Relaxed structures: P41212 Ti5Si4(001) on Pm-3m HfRu(100)

2 cells of Ti5Si4(001) on 9 of HfRu(100), with [1-10] along [010]; the film is strained by +2.3% and +2.3% in the plane and −0.9% along its normal. The learned potential PET-MAD placed the film on the substrate, for up to three pairs of terminations. DFT then relaxed up to 6 Å on each side of the interface, with the rest of the substrate held and the rest of the film rigid, and the same atoms of each slab alone.

The interface (36 Hf, 36 Ru, 32 Si and 40 Ti atoms), relaxed in r2SCAN+rVV10:
144
Lattice="9.6583 0 0 0 9.6583 0 0 0 38.4" pbc="T T F"
Hf 0.003 0.003 7.369
Hf 3.222 0.003 7.369
Hf 6.442 0.003 7.369
Hf 0.003 3.223 7.369
Hf 3.222 3.223 7.369
Hf 6.442 3.223 7.369
Hf 0.003 6.442 7.369
Hf 3.222 6.442 7.369
Hf 6.442 6.442 7.369
Ru 1.61 1.608 8.908
Ru 4.83 1.608 8.908
Ru 8.049 1.608 8.908
Ru 1.61 4.827 8.908
Ru 4.83 4.827 8.908
Ru 8.049 4.827 8.908
Ru 1.61 8.047 8.908
Ru 4.83 8.047 8.908
Ru 8.049 8.047 8.908
Hf 0.003 0 10.596
Hf 3.222 0 10.596
Hf 6.441 0 10.596
Hf 0.003 3.219 10.596
Hf 3.222 3.219 10.596
Hf 6.441 3.219 10.596
Hf 0.003 6.439 10.596
Hf 3.222 6.439 10.596
Hf 6.441 6.439 10.596
Ru 1.61 1.61 12.198
Ru 4.829 1.61 12.198
Ru 8.049 1.61 12.198
Ru 1.61 4.829 12.198
Ru 4.829 4.829 12.198
Ru 8.049 4.829 12.198
Ru 1.61 8.049 12.198
Ru 4.829 8.049 12.198
Ru 8.049 8.049 12.198
Hf 6.437 0.006 13.754
Hf 3.211 3.215 13.801
Hf 6.43 3.23 13.839
Hf 9.648 3.221 13.806
Hf 0.015 6.435 13.802
Hf 3.23 6.426 13.843
Hf 6.447 6.438 13.802
Hf 3.216 9.648 13.784
Hf 0 9.656 13.799
Ru 1.587 1.604 15.398
Ru 4.801 1.629 15.4
Ru 8.035 1.637 15.394
Ru 4.826 4.822 15.433
Ru 8.06 4.837 15.443
Ru 1.636 8.019 15.418
Ru 4.836 8.026 15.401
Ru 8.079 8.048 15.379
Ru 1.626 4.816 15.451
Hf 6.429 0.038 16.844
Hf 3.126 3.143 17.033
Hf 9.614 3.229 17.034
Hf 0.084 6.426 17.016
Hf 6.544 6.488 17.016
Hf 3.197 9.622 16.952
Hf -0.001 9.651 17.023
Hf 6.337 3.346 17.167
Hf 3.355 6.306 17.187
Ru 7.92 1.55 18.496
Ru 1.485 1.515 18.616
Ru 4.66 1.481 18.623
Ru 1.73 8.142 18.607
Ru 8.14 8.098 18.582
Ru 4.908 8.253 18.581
Ru 1.619 4.728 18.832
Ru 8.295 4.829 18.757
Si 3.966 4.23 19.392
Ru 5.778 5.621 19.377
Si 6.504 9.653 19.556
Si 2.964 0.094 19.981
Ti 0.405 6.771 20.02
Ti 9.21 2.751 20.106
Ti 3.659 7.161 20.236
Ti 6.007 2.628 20.266
Ti 2.573 2.581 20.791
Ti 7.153 7.342 20.801
Si 7.37 4.627 20.994
Ti 0.459 9.615 21.145
Si 2.419 5.168 21.255
Si 7.705 0.768 21.395
Ti 5.019 0.137 21.592
Ti 0.045 4.906 21.843
Ti 4.905 4.939 21.785
Si 0.57 2.408 22.423
Si 5.238 7.352 22.437
Si 9.282 7.359 22.408
Si 4.54 2.497 22.49
Ti 7.263 2.701 22.945
Ti 2.473 7.18 22.93
Ti 2.536 0.817 23.121
Ti 7.312 5.692 23.3
Ti 2.519 3.926 23.674
Ti 7.331 8.769 23.658
Si 0.622 8.838 24.004
Si 4.397 8.853 24.019
Si 9.265 3.974 24.081
Si 5.329 4.015 24.248
Ti 0.153 1.535 24.758
Ti 4.928 1.552 24.812
Ti 0.091 6.408 24.766
Ti 4.948 6.416 24.755
Si 7.332 1.137 25.321
Si 2.503 5.966 25.321
Si 2.493 2.068 25.512
Si 7.322 6.897 25.512
Ti 7.365 4.01 25.889
Ti 2.535 8.839 25.889
Ti 0.829 3.992 26.267
Ti 5.658 8.821 26.267
Ti 3.959 4.005 26.665
Ti 8.789 8.834 26.665
Si 8.816 2.029 27.029
Si 3.987 6.858 27.029
Si 3.982 1.157 27.197
Si 8.811 5.986 27.197
Ti 6.397 1.533 27.746
Ti 1.568 6.362 27.746
Ti 1.517 1.567 27.821
Ti 6.346 6.396 27.821
Si 5.947 3.985 28.363
Si 1.117 8.814 28.363
Si 2.078 3.996 28.529
Si 6.907 8.825 28.529
Ti 8.821 3.929 28.771
Ti 3.992 8.758 28.771
Ti 8.83 0.803 29.323
Ti 4 5.632 29.323
Ti 4.037 2.496 29.56
Ti 8.867 7.325 29.56
Si 6.904 2.563 30.11
Si 2.074 7.392 30.11
Si 1.059 2.575 30.21
Si 5.888 7.405 30.21
Ti 1.603 0.185 30.677
Ti 6.432 5.014 30.677
Ti 6.395 0.216 30.758
Ti 1.566 5.045 30.758
Si 3.996 0.392 31.042
Si 8.825 5.221 31.042

The strained slab of P41212 Ti5Si4(001) alone (32 Si and 40 Ti atoms), relaxed in r2SCAN+rVV10:
72
Lattice="9.6583 0 0 0 9.6583 0 0 0 25.6" pbc="T T F"
Si 3.917 4.631 7.036
Si 8.747 9.461 7.036
Ti 8.68 2.383 7.733
Ti 3.851 7.212 7.733
Ti 5.646 2.567 7.777
Ti 0.817 7.396 7.777
Si 7.276 4.437 8.406
Si 2.447 9.266 8.406
Ti 2.659 2.661 8.457
Ti 7.488 7.49 8.457
Si 7.196 0.499 8.703
Si 2.366 5.328 8.703
Ti 4.787 0.143 9.254
Ti 9.617 4.972 9.254
Ti 0.061 0.111 9.383
Ti 4.891 4.94 9.383
Si 0.489 2.53 9.858
Si 5.318 7.359 9.858
Si 4.526 2.499 10.064
Si 9.355 7.328 10.064
Ti 7.313 2.495 10.392
Ti 2.484 7.324 10.392
Ti 2.485 0.862 10.755
Ti 7.314 5.691 10.755
Ti 2.473 3.958 11.185
Ti 7.302 8.787 11.185
Si 9.232 4 11.563
Si 4.403 8.829 11.563
Si 5.373 3.982 11.779
Si 0.544 8.811 11.779
Ti 4.933 1.525 12.349
Ti 0.128 1.567 12.261
Ti 0.104 6.354 12.349
Ti 4.957 6.397 12.261
Si 7.338 1.132 12.857
Si 2.509 5.961 12.857
Si 2.499 2.063 13.049
Si 7.328 6.892 13.049
Ti 7.371 4.005 13.426
Ti 2.542 8.834 13.426
Ti 0.835 3.986 13.804
Ti 5.664 8.816 13.804
Ti 3.966 3.999 14.202
Ti 8.795 8.828 14.202
Si 8.822 2.023 14.565
Si 3.993 6.853 14.565
Si 3.988 1.151 14.733
Si 8.817 5.98 14.733
Ti 6.403 1.527 15.282
Ti 1.574 6.356 15.282
Ti 1.523 1.561 15.357
Ti 6.352 6.39 15.357
Si 5.953 3.979 15.899
Si 1.124 8.808 15.899
Si 2.084 3.991 16.066
Si 6.913 8.82 16.066
Ti 8.827 3.924 16.308
Ti 3.998 8.753 16.308
Ti 8.836 0.798 16.86
Ti 4.007 5.627 16.86
Ti 4.043 2.491 17.097
Ti 8.873 7.32 17.097
Si 6.91 2.558 17.647
Si 2.08 7.387 17.647
Si 1.065 2.57 17.746
Si 5.894 7.399 17.746
Ti 1.609 0.179 18.214
Ti 6.438 5.009 18.214
Ti 6.401 0.211 18.294
Ti 1.572 5.04 18.294
Si 4.002 0.387 18.578
Si 8.831 5.216 18.578

The interface (36 Hf, 36 Ru, 32 Si and 40 Ti atoms), relaxed in r2SCAN+rVV10:
144
Lattice="9.6583 0 0 0 9.6583 0 0 0 38.4" pbc="T T F"
Hf 0.003 0.003 7.316
Hf 3.222 0.003 7.316
Hf 6.442 0.003 7.316
Hf 0.003 3.223 7.316
Hf 3.222 3.223 7.316
Hf 6.442 3.223 7.316
Hf 0.003 6.442 7.316
Hf 3.222 6.442 7.316
Hf 6.442 6.442 7.316
Ru 1.61 1.608 8.855
Ru 4.83 1.608 8.855
Ru 8.049 1.608 8.855
Ru 1.61 4.827 8.855
Ru 4.83 4.827 8.855
Ru 8.049 4.827 8.855
Ru 1.61 8.047 8.855
Ru 4.83 8.047 8.855
Ru 8.049 8.047 8.855
Hf 0.003 0 10.543
Hf 3.222 0 10.543
Hf 6.441 0 10.543
Hf 0.003 3.219 10.543
Hf 3.222 3.219 10.543
Hf 6.441 3.219 10.543
Hf 0.003 6.439 10.543
Hf 3.222 6.439 10.543
Hf 6.441 6.439 10.543
Ru 1.61 1.61 12.145
Ru 4.829 1.61 12.145
Ru 8.049 1.61 12.145
Ru 1.61 4.829 12.145
Ru 4.829 4.829 12.145
Ru 8.049 4.829 12.145
Ru 1.61 8.049 12.145
Ru 4.829 8.049 12.145
Ru 8.049 8.049 12.145
Hf 0.002 0.001 13.701
Hf 3.217 0.007 13.749
Hf 6.441 3.22 13.744
Hf 9.65 6.436 13.713
Hf 6.431 9.646 13.743
Hf 0.013 3.221 13.769
Hf 3.23 3.224 13.799
Hf 3.222 6.433 13.758
Hf 6.427 6.426 13.799
Ru 1.632 1.639 15.342
Ru 8.052 1.599 15.321
Ru 1.623 8.045 15.311
Ru 8.009 8.035 15.325
Ru 4.833 1.607 15.378
Ru 1.631 4.823 15.387
Ru 4.831 4.823 15.422
Ru 8.04 4.814 15.361
Ru 4.817 8.032 15.393
Hf 9.64 0.022 16.804
Hf 9.622 6.44 16.835
Hf 6.549 3.111 16.93
Hf 3.247 0.032 16.968
Hf 0.052 3.263 17.047
Hf 3.18 6.466 16.984
Hf 6.38 9.624 16.953
Hf 3.308 3.267 17.186
Hf 6.34 6.351 17.185
Ru 1.565 1.524 18.408
Ru 1.53 8.093 18.41
Ru 8.069 8.09 18.405
Ru 8.127 1.48 18.537
Ru 8.161 4.931 18.533
Ru 1.613 4.896 18.717
Ru 4.699 1.415 19
Ru 5.531 3.987 19.023
Ru 4.629 8.107 19.002
Ti 3.931 5.341 19.605
Si 9.646 6.539 19.612
Si 6.51 9.619 19.74
Si 2.843 0.063 19.853
Ti 0.045 9.519 19.905
Ti 2.139 2.761 20.438
Ti 6.978 2.383 20.617
Si 7.117 4.858 20.595
Ti 7.137 7.314 20.702
Ti 2.185 7.434 20.837
Si 9.424 2.099 21.206
Si 4.548 3.006 21.168
Si 4.612 7.068 21.299
Si 9.416 7.791 21.668
Ti 4.621 0.123 21.78
Ti 9.418 4.953 21.777
Ti 7.696 0.113 22.144
Ti 2.817 4.978 22.1
Ti 1.186 0.177 22.605
Ti 5.886 4.965 22.707
Si 1.203 3.03 22.885
Si 6 2.095 23.042
Si 6.065 7.875 22.983
Si 1.216 6.872 23.221
Ti 8.428 2.469 23.612
Ti 3.561 2.554 23.626
Ti 3.611 7.352 23.65
Ti 8.399 7.317 23.821
Si 3.2 0.138 24.221
Si 7.994 4.903 24.229
Si 8.908 0.108 24.423
Si 4.011 4.956 24.423
Ti 6.023 0.12 24.781
Ti 1.2 4.886 24.819
Ti 1.183 1.8 25.188
Ti 6.012 6.629 25.188
Ti 6.048 3.48 25.567
Ti 1.219 8.309 25.567
Si 8.909 3.468 25.941
Si 4.08 8.297 25.941
Si 3.168 3.478 26.137
Si 7.997 8.307 26.137
Ti 3.548 1.07 26.614
Ti 8.377 5.899 26.614
Ti 8.422 1.101 26.719
Ti 3.593 5.93 26.719
Si 6.016 1.489 27.234
Si 1.187 6.318 27.234
Si 1.203 0.543 27.435
Si 6.032 5.372 27.435
Ti 1.136 3.44 27.775
Ti 5.965 8.269 27.775
Ti 7.696 3.447 28.198
Ti 2.867 8.276 28.198
Ti 4.561 3.416 28.642
Ti 9.39 8.245 28.642
Si 4.514 0.648 28.914
Si 9.343 5.477 28.914
Si 9.364 1.486 29.073
Si 4.535 6.316 29.073
Ti 6.945 0.993 29.657
Ti 2.115 5.822 29.657
Ti 2.168 0.943 29.765
Ti 6.997 5.772 29.765
Si 2.423 3.387 30.268
Si 7.252 8.216 30.268
Ti 9.411 3.583 30.488
Ti 4.582 8.412 30.488
Si 6.624 3.353 30.593
Si 1.795 8.183 30.593
Ti 4.514 1.952 31.05
Ti 9.344 6.782 31.05

The strained slab of P41212 Ti5Si4(001) alone (32 Si and 40 Ti atoms), relaxed in r2SCAN+rVV10:
72
Lattice="9.6583 0 0 0 9.6583 0 0 0 25.6" pbc="T T F"
Si 6.769 0.093 7.118
Si 1.94 4.922 7.118
Ti 9.412 0.067 7.276
Ti 4.583 4.896 7.276
Si 2.339 0.077 7.58
Si 7.168 4.907 7.58
Ti 6.988 2.446 8.05
Ti 2.199 2.554 7.98
Ti 2.159 7.275 8.05
Ti 7.028 7.383 7.98
Si 9.405 2.139 8.652
Si 4.576 6.968 8.652
Si 4.569 2.86 8.752
Si 9.398 7.689 8.752
Ti 4.603 0.107 9.018
Ti 9.432 4.937 9.018
Ti 7.761 0.1 9.544
Ti 2.932 4.929 9.544
Ti 1.117 0.08 10.018
Ti 5.946 4.909 10.018
Si 1.229 3.022 10.299
Si 6.058 7.851 10.299
Si 6.038 2.041 10.459
Si 1.209 6.87 10.459
Ti 8.441 2.461 11.027
Ti 3.612 7.29 11.027
Ti 3.581 2.492 11.097
Ti 8.41 7.321 11.097
Si 3.204 0.08 11.568
Si 8.033 4.909 11.568
Si 8.922 0.089 11.809
Si 4.093 4.918 11.809
Ti 6.059 0.074 12.151
Ti 1.23 4.903 12.151
Ti 1.21 1.78 12.557
Ti 6.039 6.609 12.557
Ti 6.076 3.46 12.936
Ti 1.246 8.289 12.936
Si 8.936 3.448 13.31
Si 4.107 8.277 13.31
Si 3.196 3.457 13.507
Si 8.025 8.287 13.507
Ti 3.575 1.05 13.983
Ti 8.404 5.879 13.983
Ti 8.45 1.081 14.088
Ti 3.621 5.91 14.088
Si 6.043 1.469 14.604
Si 1.214 6.298 14.604
Si 1.23 0.523 14.804
Si 6.059 5.352 14.804
Ti 1.163 3.42 15.144
Ti 5.992 8.249 15.144
Ti 7.723 3.427 15.567
Ti 2.894 8.256 15.567
Ti 4.589 3.396 16.011
Ti 9.418 8.225 16.011
Si 4.541 0.628 16.283
Si 9.37 5.457 16.283
Si 9.391 1.466 16.443
Si 4.562 6.296 16.443
Ti 6.972 0.973 17.026
Ti 2.143 5.802 17.026
Ti 2.195 0.923 17.134
Ti 7.024 5.752 17.134
Si 2.451 3.367 17.637
Si 7.28 8.196 17.637
Ti 9.438 3.563 17.857
Ti 4.609 8.392 17.857
Si 6.652 3.333 17.962
Si 1.823 8.162 17.962
Ti 4.542 1.932 18.42
Ti 9.371 6.761 18.42

The interface (36 Hf, 36 Ru, 32 Si and 40 Ti atoms), relaxed in r2SCAN+rVV10:
144
Lattice="9.6583 0 0 0 9.6583 0 0 0 38.4" pbc="T T F"
Hf 0.003 0.003 7.357
Hf 3.222 0.003 7.357
Hf 6.442 0.003 7.357
Hf 0.003 3.223 7.357
Hf 3.222 3.223 7.357
Hf 6.442 3.223 7.357
Hf 0.003 6.442 7.357
Hf 3.222 6.442 7.357
Hf 6.442 6.442 7.357
Ru 1.61 1.608 8.896
Ru 4.83 1.608 8.896
Ru 8.049 1.608 8.896
Ru 1.61 4.827 8.896
Ru 4.83 4.827 8.896
Ru 8.049 4.827 8.896
Ru 1.61 8.047 8.896
Ru 4.83 8.047 8.896
Ru 8.049 8.047 8.896
Hf 0.003 0 10.584
Hf 3.222 0 10.584
Hf 6.441 0 10.584
Hf 0.003 3.219 10.584
Hf 3.222 3.219 10.584
Hf 6.441 3.219 10.584
Hf 0.003 6.439 10.584
Hf 3.222 6.439 10.584
Hf 6.441 6.439 10.584
Ru 1.61 1.61 12.187
Ru 4.829 1.61 12.187
Ru 8.049 1.61 12.187
Ru 1.61 4.829 12.187
Ru 4.829 4.829 12.187
Ru 8.049 4.829 12.187
Ru 1.61 8.049 12.187
Ru 4.829 8.049 12.187
Ru 8.049 8.049 12.187
Hf 0 6.434 13.748
Hf 3.229 3.222 13.783
Hf 6.439 3.222 13.823
Hf 9.654 3.214 13.78
Hf 3.23 6.44 13.818
Hf 6.435 6.436 13.835
Hf 3.224 9.655 13.784
Hf 6.434 9.656 13.789
Hf 9.653 9.654 13.798
Ru 1.602 1.596 15.38
Ru 4.832 1.62 15.397
Ru 8.04 1.593 15.392
Ru 1.632 4.82 15.371
Ru 4.845 4.843 15.441
Ru 8.037 4.817 15.393
Ru 4.832 8.04 15.421
Ru 8.031 8.04 15.395
Ru 1.618 8.053 15.365
Hf 0.008 6.437 16.844
Hf 3.184 0.026 16.979
Hf 0.032 3.157 16.964
Hf 3.234 3.227 16.977
Hf 6.444 9.64 16.978
Hf 9.633 9.619 17.047
Hf 6.434 3.243 17.128
Hf 3.257 6.433 17.105
Hf 6.44 6.436 17.185
Ru 8.133 1.628 18.524
Ru 4.688 1.719 18.547
Ru 1.688 4.66 18.52
Ru 8.272 4.724 18.49
Ru 1.606 8.067 18.464
Ru 8.125 7.953 18.632
Ru 1.54 1.618 18.698
Ru 4.69 8.197 18.665
Ru 4.723 4.741 18.802
Ti 0.452 6.128 19.678
Ti 6.255 0.588 19.846
Si 2.996 3.228 19.929
Ti 3.131 0.359 20.137
Si 7.427 3.075 20.241
Si 2.875 7.342 20.302
Ti 7.375 5.825 20.403
Ti 0.265 3.383 20.713
Si 7.674 8.378 20.962
Ti 0.491 8.265 21.119
Ti 5.121 3.052 21.236
Ti 5.186 7.957 21.152
Si 0.996 0.984 21.63
Si 5.318 5.48 21.737
Si 4.824 0.686 22.015
Si 9.468 5.635 21.998
Ti 7.587 0.866 22.33
Ti 2.653 5.607 22.25
Ti 7.522 3.933 22.657
Ti 2.767 8.736 22.659
Ti 2.862 2.185 23.093
Ti 7.519 6.995 23.187
Si 9.573 2.367 23.295
Si 4.625 7.043 23.477
Si 0.791 7.148 23.611
Si 5.629 2.213 23.667
Ti 5.185 4.612 24.139
Ti 0.391 9.588 24.076
Ti 0.345 4.686 24.24
Ti 5.183 9.403 24.273
Si 2.742 4.234 24.71
Si 7.606 9.08 24.726
Si 2.76 0.316 24.917
Si 7.567 5.108 24.936
Ti 7.61 2.276 25.299
Ti 2.78 7.105 25.299
Ti 1.068 2.247 25.684
Ti 5.897 7.076 25.684
Ti 4.217 2.284 26.065
Ti 9.046 7.113 26.065
Si 9.057 0.31 26.42
Si 4.227 5.14 26.42
Si 9.051 4.24 26.639
Si 4.222 9.069 26.639
Ti 1.799 4.615 27.14
Ti 6.628 9.444 27.14
Ti 6.593 4.64 27.196
Ti 1.764 9.469 27.196
Si 6.186 2.243 27.77
Si 1.357 7.072 27.77
Si 2.334 2.258 27.918
Si 7.163 7.087 27.918
Ti 9.067 2.162 28.233
Ti 4.238 6.991 28.233
Ti 4.238 3.941 28.664
Ti 9.067 8.77 28.664
Ti 4.25 0.797 29.185
Ti 9.079 5.626 29.185
Si 1.44 0.763 29.543
Si 7.037 0.761 29.471
Si 2.207 5.59 29.471
Si 6.269 5.592 29.543
Ti 1.864 3.224 30.235
Ti 6.616 3.19 30.173
Ti 1.787 8.019 30.173
Ti 6.693 8.053 30.235
Si 9.062 3.395 30.637
Si 4.233 8.225 30.637
Ti 9.053 0.817 30.945
Ti 4.224 5.646 30.945
Si 4.247 2.99 31.052
Si 9.076 7.819 31.052

The strained slab of P41212 Ti5Si4(001) alone (32 Si and 40 Ti atoms), relaxed in r2SCAN+rVV10:
72
Lattice="9.6583 0 0 0 9.6583 0 0 0 25.6" pbc="T T F"
Ti 6.141 0.698 7.172
Ti 1.312 5.528 7.172
Si 7.504 2.827 7.601
Si 2.675 7.656 7.601
Ti 2.891 0.745 7.765
Ti 7.721 5.574 7.765
Si 2.71 3.419 7.931
Si 7.539 8.248 7.931
Ti 0.237 3.189 8.454
Ti 5.066 8.018 8.454
Ti 5.133 3.146 8.571
Ti 0.304 7.975 8.571
Si 0.782 0.737 9.152
Si 5.611 5.566 9.152
Si 4.824 0.71 9.304
Si 9.653 5.539 9.304
Ti 7.549 0.73 9.563
Ti 2.719 5.56 9.563
Ti 7.586 3.896 10.025
Ti 2.757 8.725 10.025
Ti 2.793 2.133 10.455
Ti 7.622 6.963 10.455
Si 9.506 2.22 10.789
Si 4.677 7.05 10.789
Si 5.633 2.201 10.996
Si 0.804 7.03 10.996
Ti 5.222 4.611 11.502
Ti 0.393 9.44 11.502
Ti 0.363 4.577 11.613
Ti 5.192 9.407 11.613
Si 2.77 4.171 12.086
Si 7.599 9 12.086
Si 2.769 0.263 12.288
Si 7.598 5.092 12.288
Ti 7.623 2.228 12.667
Ti 2.794 7.057 12.667
Ti 1.081 2.199 13.052
Ti 5.91 7.028 13.052
Ti 4.23 2.236 13.433
Ti 9.059 7.065 13.433
Si 9.07 0.263 13.788
Si 4.241 5.092 13.788
Si 9.064 4.193 14.007
Si 4.235 9.022 14.007
Ti 1.812 4.567 14.508
Ti 6.642 9.397 14.508
Ti 6.606 4.592 14.564
Ti 1.777 9.421 14.564
Si 6.199 2.196 15.138
Si 1.37 7.025 15.138
Si 2.347 2.211 15.286
Si 7.176 7.04 15.286
Ti 9.08 2.114 15.601
Ti 4.251 6.943 15.601
Ti 4.251 3.893 16.032
Ti 9.081 8.722 16.032
Ti 4.264 0.749 16.553
Ti 9.093 5.578 16.553
Si 7.05 0.713 16.839
Si 2.221 5.543 16.839
Si 1.453 0.715 16.91
Si 6.283 5.544 16.91
Ti 6.63 3.142 17.541
Ti 1.8 7.971 17.541
Ti 1.877 3.176 17.603
Ti 6.706 8.005 17.603
Si 9.075 3.348 18.005
Si 4.246 8.177 18.005
Ti 9.066 0.769 18.313
Ti 4.237 5.598 18.313
Si 4.26 2.942 18.419
Si 9.089 7.771 18.419
